Relaxed point defects in Zn6VP3O16 (P1)

Each is one defect in a periodic cell, named by the atoms that it adds and removes. Nearby atoms may have rearranged, and its site needn't be the most stable one. Unless it was free, the lattice is the bulk crystal's, which may come from another functional.

Sc in place of one V atom (O48P9ScV2Zn18, charge -2), loosely relaxed in r2SCAN:
78
Lattice="-5.3471 -8.2924 0.0195 2.5834 -6.0055 7.6155 -8.0379 2.3235 7.6209" pbc="T T T"
O -4.567 -9.033 1.726
O -2.893 -4.453 1.762
Zn -4.728 -4.049 1.87
O -1.505 -1.478 2.378
O -5.845 -5.441 2.612
P -5.438 -9.59 2.911
O 0.512 -2.705 3.229
O -8.196 -6.907 3.339
Sc -2.096 -5.393 3.321
O -4.756 -2.606 3.253
O -2.993 -7.107 3.389
O -5.334 -8.72 4.138
O -5.254 -0.307 4.097
O -7.786 -4.346 4.351
Zn -4.361 -7.135 4.711
Zn -3.632 -11.238 4.82
Zn -9.578 -7.142 4.759
Zn -3.694 -3.057 4.836
O -2.832 -4.711 5.044
O -2.675 -1.494 5.342
O -2.645 -9.717 5.382
O -5.511 -5.789 5.528
O -10.369 -5.566 5.52
O 0.051 -5.688 5.681
O -3.055 -7.466 6.346
O -5.112 -3.366 6.254
O -4.735 -11.65 6.429
O -8.37 -7.556 6.38
O -10.102 -3.3 6.475
P -7.731 -8.964 6.586
P -2.379 -8.839 6.588
P -7.646 -0.538 6.591
P -5.585 -4.796 6.667
P -10.67 -4.73 6.745
Zn -2.801 -5.572 6.832
P 0.023 -4.739 6.848
O -0.916 -8.684 6.937
O -6.276 -8.796 6.968
O -6.172 -0.375 6.97
O -6.971 -4.653 7.267
O -1.341 -4.511 7.471
Zn -5.029 -1.808 7.461
Zn -4.958 -10.043 7.574
Zn -7.974 2.261 7.602
Zn -8.141 -6.101 7.675
Zn -10.306 -1.658 7.666
O -8.477 -9.619 7.815
O -3.109 -9.489 7.834
O -4.587 -5.265 7.794
O -8.376 -1.201 7.84
O -9.919 -5.352 7.979
O 0.908 -5.277 8.023
O -5.657 -2.323 9.21
O -5.714 -10.591 9.273
O -7.184 -6.719 9.3
O -1.945 -6.652 9.308
Zn -7.553 -10.07 9.507
Zn -5.32 -6.038 9.495
Zn -7.566 -1.911 9.485
Zn -0.147 -6.049 9.569
Zn -10.763 -6.064 9.692
O -9.452 -7.46 9.969
O -4.194 -7.456 10.032
O -3.215 -3.2 10.256
P -8.049 -7.24 10.51
P -2.761 -7.208 10.489
O -8.227 -3.369 10.468
V -4.892 -11.338 10.648
V -4.869 -3.069 10.591
O -7.463 -8.637 10.889
O -5.559 -4.648 10.853
O -7.923 -6.312 11.687
Zn -7.322 -4.468 11.818
O -10.581 -10.402 11.946
Zn -6.336 -8.927 12.529
O -5.292 -7.433 13.011
O -5.685 -5.168 13.972
O -9.546 -10.618 14.743

Sc in place of one V atom (O48P9ScV2Zn18), loosely relaxed in r2SCAN:
78
Lattice="-5.3471 -8.2924 0.0195 2.5834 -6.0055 7.6155 -8.0379 2.3235 7.6209" pbc="T T T"
Zn -5.389 -8.238 0.085
O -4.593 -8.952 1.736
Zn -4.9 -4.097 2.063
O -2.973 -4.482 2.224
O -1.496 -1.429 2.369
O -5.989 -5.564 2.588
P -5.422 -9.597 2.905
O 0.538 -2.722 3.149
O -8.313 -6.928 3.346
O -4.873 -2.55 3.277
O -2.877 -7.145 3.529
O -2.411 -3.94 3.514
Sc -1.497 -5.809 3.621
O -5.318 -0.244 4.129
O -5.272 -8.815 4.188
O -7.881 -4.327 4.288
Zn -3.575 -2.911 4.715
Zn -3.638 -11.209 4.769
Zn -4.227 -7.339 4.845
Zn -9.615 -7.094 4.859
O 0.038 -5.7 5.272
O -4.979 -5.663 5.447
O -2.653 -1.376 5.366
O -2.541 -9.859 5.506
O -4.925 -11.717 6.278
O -4.735 -3.357 6.292
O -8.292 -7.412 6.384
O -2.959 -7.637 6.501
P -0.165 -4.832 6.546
P -7.689 -8.829 6.604
P -5.324 -4.774 6.617
O -10.102 -3.297 6.641
P -7.674 -0.535 6.626
P -2.339 -9.046 6.758
P -10.726 -4.727 6.803
O -1.645 -4.728 6.856
O -6.194 -0.425 6.933
O -6.216 -8.709 6.96
O -6.788 -4.639 6.98
O -0.909 -8.917 7.247
Zn -5.052 -10.127 7.521
Zn -4.938 -1.768 7.466
Zn -2.802 -6.073 7.654
Zn -8.088 -5.861 7.678
O -8.438 -9.463 7.839
O 0.599 -5.447 7.76
O -3.176 -9.691 7.931
O -4.583 -5.303 7.904
O -8.393 -1.109 7.889
O -9.971 -5.437 7.974
Zn -10.213 -1.81 8.016
O -5.842 -10.679 9.199
O -5.595 -2.325 9.198
O -7.305 -6.631 9.328
O -1.988 -6.594 9.354
Zn -5.483 -5.985 9.547
Zn -7.487 -1.929 9.462
Zn -7.596 -9.919 9.564
Zn -0.137 -6.036 9.616
Zn -10.78 -6.015 9.71
O -8.387 -3.524 9.761
O -4.258 -7.366 10.006
O -9.54 -7.461 10.08
O -3.184 -3.135 10.28
P -2.863 -7.152 10.548
V -5.032 -11.366 10.612
P -8.14 -7.16 10.561
V -4.837 -3.039 10.608
O -5.526 -4.627 10.921
O -7.467 -8.512 10.959
O -8.063 -6.159 11.7
O -10.576 -10.381 11.955
Zn -6.766 -4.928 12.392
Zn -6.418 -8.956 12.62
O -5.461 -7.344 13.017
O -7.879 -11.494 13.137
O -5.664 -5.1 14.01
O -9.595 -10.566 14.829

Sc in place of one V atom (O48P9ScV2Zn18, charge +2), loosely relaxed in r2SCAN:
78
Lattice="-5.3471 -8.2924 0.0195 2.5834 -6.0055 7.6155 -8.0379 2.3235 7.6209" pbc="T T T"
O -4.641 -8.97 1.68
O -1.543 -1.519 2.322
O -5.846 -5.495 2.518
O -2.141 -4.487 2.764
P -5.497 -9.525 2.882
O -4.684 -2.642 3.217
O -3.06 -7.119 3.34
O -8.27 -6.866 3.264
O 0.535 -2.574 3.288
Zn -4.861 -6.736 3.855
O -5.478 -8.555 4.037
O -2.316 -4.498 4.232
O -7.804 -4.334 4.215
O -5.234 -0.37 4.161
Sc -1.622 -6.533 4.402
Zn -3.549 -11.182 4.803
Zn -9.633 -7.121 4.757
Zn -3.496 -3.052 4.81
O 0.227 -5.78 5.425
O -4.99 -5.678 5.421
O -2.666 -1.438 5.38
O -2.346 -9.909 5.567
O -4.862 -11.697 6.279
O -8.415 -7.443 6.304
O -2.185 -7.549 6.369
O -10.028 -3.376 6.385
O -4.701 -3.423 6.372
P -7.805 -8.843 6.595
P -5.317 -4.838 6.618
P -0.073 -4.816 6.595
P -10.721 -4.761 6.664
P -7.678 -0.514 6.69
P -2.31 -9.038 6.785
O -1.569 -4.751 6.843
O -6.199 -0.516 6.919
O -6.364 -8.635 7.026
O -6.773 -4.676 7
Zn -5.228 -10.094 7.367
Zn -8.067 -5.963 7.541
Zn -2.753 -6.069 7.635
Zn -10.108 -1.907 7.601
Zn -5.021 -1.886 7.553
Zn -2.794 -14.117 7.697
O -3.51 -9.244 7.749
O -8.566 -9.434 7.847
O -1.15 -9.403 7.801
O -4.568 -5.463 7.866
O -9.929 -5.398 7.857
O 0.655 -5.314 7.884
O -8.387 -1.18 7.93
O -5.839 -10.589 9.182
O -5.849 -2.439 9.236
O -2.003 -6.632 9.349
O -7.332 -6.467 9.329
Zn -2.421 -9.917 9.392
Zn -7.627 -9.793 9.541
Zn -5.401 -6.136 9.531
Zn -10.829 -6.002 9.523
Zn -0.148 -6.08 9.614
Zn -7.612 -1.785 9.676
O -4.211 -7.524 10.116
O -9.568 -7.366 10.064
O -9.026 -3.05 10.166
O -3.269 -3.013 10.152
V -4.991 -11.324 10.508
P -8.179 -7.019 10.524
P -2.788 -7.255 10.571
V -4.898 -3.075 10.582
O -7.464 -8.336 10.95
O -5.444 -4.724 10.895
O -8.178 -5.926 11.642
O -5.293 -2.135 11.909
Zn -6.575 -4.985 12.427
Zn -6.274 -8.902 12.452
O -7.998 -11.596 13.032
O -5.645 -7.201 13.05
O -5.629 -5.068 14.142
O -9.551 -10.494 14.769

Sc in place of one V atom (O48P9ScV2Zn18, charge +4), loosely relaxed in r2SCAN:
78
Lattice="-5.3471 -8.2924 0.0195 2.5834 -6.0055 7.6155 -8.0379 2.3235 7.6209" pbc="T T T"
O -4.611 -8.844 1.713
O -1.476 -1.447 2.415
O -5.88 -5.583 2.531
P -5.41 -9.464 2.918
O -1.908 -4.225 3.046
O -4.709 -2.695 3.174
O -8.324 -6.906 3.263
O -2.972 -6.936 3.287
O 0.621 -2.536 3.25
Zn -4.838 -6.705 3.862
O -5.302 -8.546 4.12
O -2.525 -4.547 4.182
O -7.842 -4.357 4.171
O -5.19 -0.49 4.209
Sc -1.593 -6.711 4.643
Zn -9.685 -7.149 4.745
Zn -3.523 -11.216 4.819
Zn -3.693 -2.867 4.839
O 0.245 -5.811 5.359
O -4.71 -5.629 5.415
O -2.547 -1.492 5.409
O -2.348 -9.919 5.561
O -4.926 -11.726 6.227
O -8.445 -7.477 6.276
O -2.24 -7.6 6.436
O -4.738 -3.395 6.398
P -0.085 -4.858 6.541
P -7.791 -8.844 6.606
P -5.265 -4.85 6.597
P -10.74 -4.744 6.624
O -1.602 -4.889 6.687
P -7.703 -0.511 6.718
P -2.345 -9.108 6.817
O -6.753 -4.818 6.802
O -6.232 -0.54 6.974
O -6.368 -8.59 7.072
Zn -5.292 -10.122 7.328
Zn -10.154 -1.886 7.407
Zn -8.074 -5.992 7.488
Zn -5.003 -1.861 7.598
Zn -2.797 -14.08 7.688
Zn -2.781 -6.067 7.691
O -1.186 -9.455 7.818
O -3.548 -9.344 7.753
O -9.892 -5.3 7.834
O 0.613 -5.346 7.842
O -8.561 -9.434 7.851
O -4.579 -5.435 7.887
O -8.451 -1.201 7.933
O -5.864 -10.65 9.145
O -5.838 -2.529 9.225
O -7.375 -6.377 9.326
Zn -2.545 -9.985 9.395
O -2.011 -6.64 9.368
Zn -7.619 -9.792 9.544
Zn -5.425 -6.164 9.52
Zn -10.798 -5.892 9.474
Zn -0.151 -6.101 9.599
Zn -7.472 -1.647 9.564
O -4.232 -7.537 10.122
O -9.61 -7.281 10.078
O -3.245 -3.011 10.179
O -9.023 -2.833 10.378
V -5.036 -11.376 10.486
P -8.199 -6.979 10.51
P -2.805 -7.29 10.565
V -4.871 -3.119 10.601
O -7.478 -8.295 10.905
O -5.37 -4.778 10.911
O -8.19 -5.914 11.669
O -5.307 -2.18 11.912
Zn -6.24 -8.868 12.365
Zn -6.506 -5.021 12.421
O -8.08 -11.679 13.062
O -5.683 -7.173 13.065
O -7.475 -9.388 13.864
O -5.649 -5.066 14.188
O -9.547 -10.453 14.783

Sc in place of one V atom (O48P9ScV2Zn18, charge -1, atomic moments summing to 0.8 μB), loosely relaxed in r2SCAN:
78
Lattice="-5.3471 -8.2924 0.0195 2.5834 -6.0055 7.6155 -8.0379 2.3235 7.6209" pbc="T T T"
O -4.579 -8.975 1.726
O -2.804 -4.494 1.863
Zn -4.663 -4.16 1.871
O -1.507 -1.447 2.377
O -5.853 -5.473 2.605
P -5.434 -9.568 2.904
O 0.508 -2.693 3.201
O -4.699 -2.588 3.162
O -8.222 -6.905 3.31
O -2.923 -7.05 3.447
Sc -1.945 -5.402 3.403
O -5.202 -0.313 4.031
O -5.317 -8.718 4.146
O -7.792 -4.344 4.331
Zn -3.613 -11.226 4.784
Zn -4.301 -7.198 4.773
Zn -9.586 -7.118 4.753
Zn -3.793 -2.963 4.856
O -2.908 -4.678 5.154
O -2.636 -1.521 5.348
O -2.635 -9.715 5.386
O -5.286 -5.669 5.486
O -10.407 -5.583 5.542
O -0.109 -5.629 5.524
O -8.353 -7.556 6.343
O -5.081 -3.304 6.335
O -4.786 -11.641 6.364
O -3.044 -7.513 6.421
O -10.105 -3.306 6.486
P -7.71 -8.955 6.578
P -2.357 -8.898 6.625
P -7.666 -0.515 6.567
P -5.506 -4.765 6.685
P -0.077 -4.714 6.732
P -10.684 -4.732 6.761
O -6.187 -0.328 6.922
O -6.252 -8.779 6.953
O -0.9 -8.739 6.991
O -6.934 -4.715 7.181
O -1.463 -4.454 7.307
Zn -2.763 -5.862 7.419
Zn -5.029 -1.709 7.517
Zn -4.955 -10.052 7.563
Zn -8.009 2.278 7.584
Zn -8.153 -6.102 7.662
Zn -10.268 -1.701 7.722
O -8.46 -9.58 7.819
O -8.356 -1.187 7.833
O -3.081 -9.579 7.856
O -4.598 -5.258 7.877
O 0.781 -5.326 7.89
O -9.921 -5.346 7.991
O -5.724 -10.606 9.249
O -1.968 -6.608 9.221
O -5.631 -2.315 9.237
O -7.237 -6.726 9.306
Zn -7.561 -10.071 9.509
Zn -5.407 -6.05 9.545
Zn -7.546 -1.923 9.47
Zn -0.122 -6.026 9.561
Zn -10.771 -6.01 9.71
O -9.505 -7.45 10.011
O -4.186 -7.451 9.977
O -3.196 -3.211 10.279
P -2.762 -7.21 10.438
O -8.178 -3.434 10.408
P -8.093 -7.247 10.529
V -4.902 -11.338 10.63
V -4.849 -3.071 10.615
O -7.497 -8.644 10.898
O -5.526 -4.659 10.887
O -7.93 -6.325 11.707
Zn -7.268 -4.508 11.853
O -10.573 -10.412 11.973
Zn -6.352 -8.927 12.528
O -5.307 -7.418 12.989
O -5.741 -5.153 13.946
O -9.556 -10.602 14.779

Sc in place of one V atom (O48P9ScV2Zn18, charge +1, atomic moments summing to 0.9 μB), loosely relaxed in r2SCAN:
78
Lattice="-5.3471 -8.2924 0.0195 2.5834 -6.0055 7.6155 -8.0379 2.3235 7.6209" pbc="T T T"
O -4.668 -8.913 1.795
O -3.151 -4.31 2.352
O -6.046 -5.522 2.594
O -1.526 -1.427 2.565
P -5.424 -9.571 3.007
O 0.562 -2.692 3.215
O -8.378 -6.891 3.309
O -2.866 -7.07 3.421
O -4.896 -2.534 3.358
Sc -1.194 -6.191 3.637
O -2.653 -4.286 3.592
O -5.189 -8.81 4.289
O -7.945 -4.283 4.297
Zn -3.584 -11.208 4.813
Zn -9.692 -7.074 4.804
Zn -3.633 -2.933 4.799
Zn -4.1 -7.34 4.855
O 0.166 -5.747 5.295
O -4.894 -5.687 5.43
O -2.6 -1.473 5.39
O -2.368 -9.956 5.525
O -4.901 -11.734 6.282
O -8.337 -7.465 6.277
O -2.678 -7.688 6.428
O -4.712 -3.405 6.355
P -0.134 -4.856 6.531
P -7.707 -8.851 6.588
P -5.269 -4.843 6.624
O -10.03 -3.366 6.576
P -7.651 -0.447 6.661
P -2.211 -9.146 6.789
O -1.631 -4.78 6.759
P -10.733 -4.748 6.76
O -6.158 -0.515 6.854
O -6.249 -8.673 6.978
O -6.733 -4.728 6.978
O -0.843 -9.188 7.442
Zn -5.108 -10.13 7.474
Zn -8.09 -5.948 7.519
Zn -4.928 -1.819 7.509
Zn -2.72 -6.143 7.623
Zn -2.828 -14.116 7.767
O -8.46 -9.431 7.849
O 0.575 -5.441 7.798
O -3.24 -9.662 7.876
O -9.955 -5.487 7.905
O -4.511 -5.395 7.887
O -8.371 -1.017 7.9
Zn -10.011 -2.144 8.164
O -5.864 -10.593 9.205
O -7.329 -6.594 9.237
O -5.648 -2.35 9.215
O -1.994 -6.637 9.371
Zn -5.467 -6.041 9.48
O -8.792 -3.153 9.542
Zn -7.468 -1.8 9.483
Zn -7.6 -9.808 9.593
Zn -0.142 -6.057 9.647
Zn -10.852 -5.991 9.608
Zn -2.545 -9.966 9.664
O -4.277 -7.431 10.008
O -9.574 -7.383 10.05
O -3.185 -3.046 10.27
P -8.172 -7.047 10.479
V -5.093 -11.323 10.614
P -2.894 -7.154 10.562
V -4.839 -3.053 10.609
O -5.521 -4.663 10.85
O -7.486 -8.338 10.993
O -8.13 -5.869 11.49
O -2.821 -6.217 11.727
O -5.269 -2.139 11.937
Zn -6.565 -5.072 12.436
Zn -6.393 -8.839 12.608
O -5.636 -7.107 13.004
O -8.025 -11.546 13.101
O -5.512 -4.968 14.075
O -9.557 -10.497 14.895

Sc in place of one V atom (O48P9ScV2Zn18, charge +3, atomic moments summing to 0.9 μB), loosely relaxed in r2SCAN:
78
Lattice="-5.3471 -8.2924 0.0195 2.5834 -6.0055 7.6155 -8.0379 2.3235 7.6209" pbc="T T T"
O -4.624 -8.894 1.701
O -1.505 -1.475 2.367
O -5.873 -5.567 2.529
P -5.453 -9.477 2.906
O -1.88 -4.238 2.998
O -4.715 -2.685 3.186
O -2.994 -7.015 3.316
O -8.321 -6.899 3.258
O 0.584 -2.543 3.261
Zn -4.834 -6.718 3.873
O -5.388 -8.548 4.091
O -2.465 -4.507 4.189
O -7.828 -4.36 4.183
O -5.203 -0.466 4.194
Sc -1.619 -6.681 4.559
Zn -3.548 -11.2 4.804
Zn -9.683 -7.144 4.75
Zn -3.642 -2.926 4.835
O 0.23 -5.794 5.388
O -4.732 -5.652 5.444
O -2.574 -1.481 5.397
O -2.361 -9.918 5.565
O -4.909 -11.713 6.247
O -8.442 -7.474 6.279
O -2.216 -7.589 6.419
O -4.74 -3.395 6.386
P -7.793 -8.845 6.598
P -10.736 -4.759 6.634
P -5.274 -4.848 6.605
P -0.087 -4.841 6.567
P -7.7 -0.509 6.704
P -2.339 -9.088 6.808
O -6.758 -4.797 6.844
O -1.592 -4.828 6.768
O -6.227 -0.525 6.957
O -6.366 -8.601 7.058
Zn -5.273 -10.113 7.341
Zn -10.15 -1.892 7.425
Zn -8.08 -5.987 7.503
Zn -5.005 -1.861 7.574
Zn -2.789 -14.087 7.697
Zn -2.781 -6.075 7.661
O -1.183 -9.457 7.811
O -8.556 -9.439 7.845
O -3.537 -9.312 7.76
O -9.909 -5.338 7.839
O -4.571 -5.418 7.9
O 0.634 -5.33 7.859
O -8.441 -1.2 7.92
O -5.855 -10.633 9.157
O -5.828 -2.493 9.224
O -7.36 -6.401 9.326
Zn -2.521 -9.975 9.4
O -2.021 -6.645 9.358
Zn -7.622 -9.797 9.539
Zn -5.422 -6.138 9.527
Zn -10.806 -5.939 9.506
Zn -0.16 -6.101 9.599
Zn -7.499 -1.666 9.58
O -4.241 -7.529 10.126
O -9.584 -7.33 10.063
O -3.245 -3.016 10.176
O -8.964 -2.871 10.358
V -5.024 -11.372 10.492
P -8.187 -7.001 10.509
P -2.81 -7.285 10.563
V -4.874 -3.097 10.595
O -7.46 -8.314 10.911
O -5.399 -4.749 10.916
O -8.188 -5.93 11.659
O -5.294 -2.146 11.905
Zn -6.241 -8.88 12.378
Zn -6.544 -4.988 12.427
O -8.074 -11.663 13.049
O -5.675 -7.178 13.055
O -7.46 -9.398 13.891
O -5.652 -5.065 14.174
O -9.546 -10.458 14.78
